Relaxed structures: I41/amd Sn(100) on P63/mmc Ti(10-10)

3 cells of Sn(100) on 4 of Ti(10-10), with [010] along [1-210]; the film is strained by +0.4% and −2.9% in the plane and +0.9% along its normal. The learned potential PET-MAD placed the film on the substrate, for up to three pairs of terminations. DFT then relaxed up to 6 Å on each side of the interface, with the rest of the substrate held and the rest of the film rigid, and the same atoms of each slab alone.

The interface (Sn24Ti40), relaxed in r2SCAN+rVV10:
64
Lattice="5.86 0 0 0 9.275 0 0 0 35.84" pbc="T T F"
Ti 2.918 3.482 7.062
Ti 5.848 3.482 7.062
Ti 2.918 8.119 7.062
Ti 5.848 8.119 7.062
Ti 1.455 1.16 7.863
Ti 4.385 1.16 7.863
Ti 1.455 5.798 7.863
Ti 4.385 5.798 7.863
Ti 1.459 3.482 9.45
Ti 4.389 3.482 9.45
Ti 1.459 8.119 9.45
Ti 4.389 8.119 9.45
Ti 2.926 1.164 10.267
Ti 5.856 1.164 10.267
Ti 2.926 5.801 10.267
Ti 5.856 5.801 10.267
Ti 0 3.478 11.957
Ti 2.93 3.478 11.957
Ti 0 8.116 11.957
Ti 2.93 8.116 11.957
Ti 1.465 1.159 12.802
Ti 4.395 1.159 12.802
Ti 1.465 5.797 12.802
Ti 4.395 5.797 12.802
Ti 1.39 3.477 14.461
Ti 4.466 3.477 14.46
Ti 1.536 8.116 14.462
Ti 4.32 8.115 14.462
Ti 5.858 0.984 15.408
Ti 2.928 1.339 15.414
Ti 2.929 5.615 15.406
Ti 5.859 5.972 15.4
Ti 5.857 3.48 16.735
Ti 2.927 8.112 16.736
Ti 2.928 3.469 17.62
Ti 5.857 8.121 17.604
Ti 1.462 1.158 17.833
Ti 4.393 1.158 17.833
Ti 1.462 5.795 17.807
Ti 4.392 5.795 17.808
Sn 5.857 3.458 19.432
Sn 2.927 8.133 19.434
Sn 5.857 0.363 20.218
Sn 2.927 1.948 20.224
Sn 2.927 5.039 20.174
Sn 5.857 6.557 20.167
Sn 5.857 3.855 22.492
Sn 2.927 7.7 22.511
Sn 2.927 4.549 23.013
Sn 5.857 6.989 23.014
Sn 5.857 0.897 23.081
Sn 2.927 1.385 23.082
Sn 2.93 2.404 25.942
Sn 0 2.917 25.942
Sn 2.93 5.496 25.942
Sn 0 6.009 25.942
Sn 2.93 8.588 25.942
Sn 0 9.101 25.942
Sn 5.854 0.921 28.765
Sn 2.922 1.472 28.811
Sn 5.854 4.013 28.765
Sn 2.922 4.564 28.811
Sn 5.854 7.105 28.765
Sn 2.922 7.656 28.811

The strained slab of I41/amd Sn(100) alone (Sn24), relaxed in r2SCAN+rVV10:
24
Lattice="5.86 0 0 0 9.275 0 0 0 22.4" pbc="T T F"
Sn 0.003 2.564 6.919
Sn 2.933 2.728 6.936
Sn 0.003 5.656 6.919
Sn 2.933 5.819 6.937
Sn 0.003 8.748 6.919
Sn 2.933 8.911 6.937
Sn 0.002 0.95 9.598
Sn 2.932 1.31 9.619
Sn 0.002 4.041 9.597
Sn 2.932 4.401 9.62
Sn 0.002 7.133 9.597
Sn 2.932 7.493 9.62
Sn 2.931 2.413 12.64
Sn 0.002 2.926 12.64
Sn 2.931 5.504 12.64
Sn 0.002 6.018 12.64
Sn 2.931 8.596 12.64
Sn 0.002 9.109 12.64
Sn 5.856 0.93 15.463
Sn 2.924 1.481 15.509
Sn 5.856 4.021 15.463
Sn 2.924 4.573 15.509
Sn 5.856 7.113 15.463
Sn 2.924 7.664 15.509
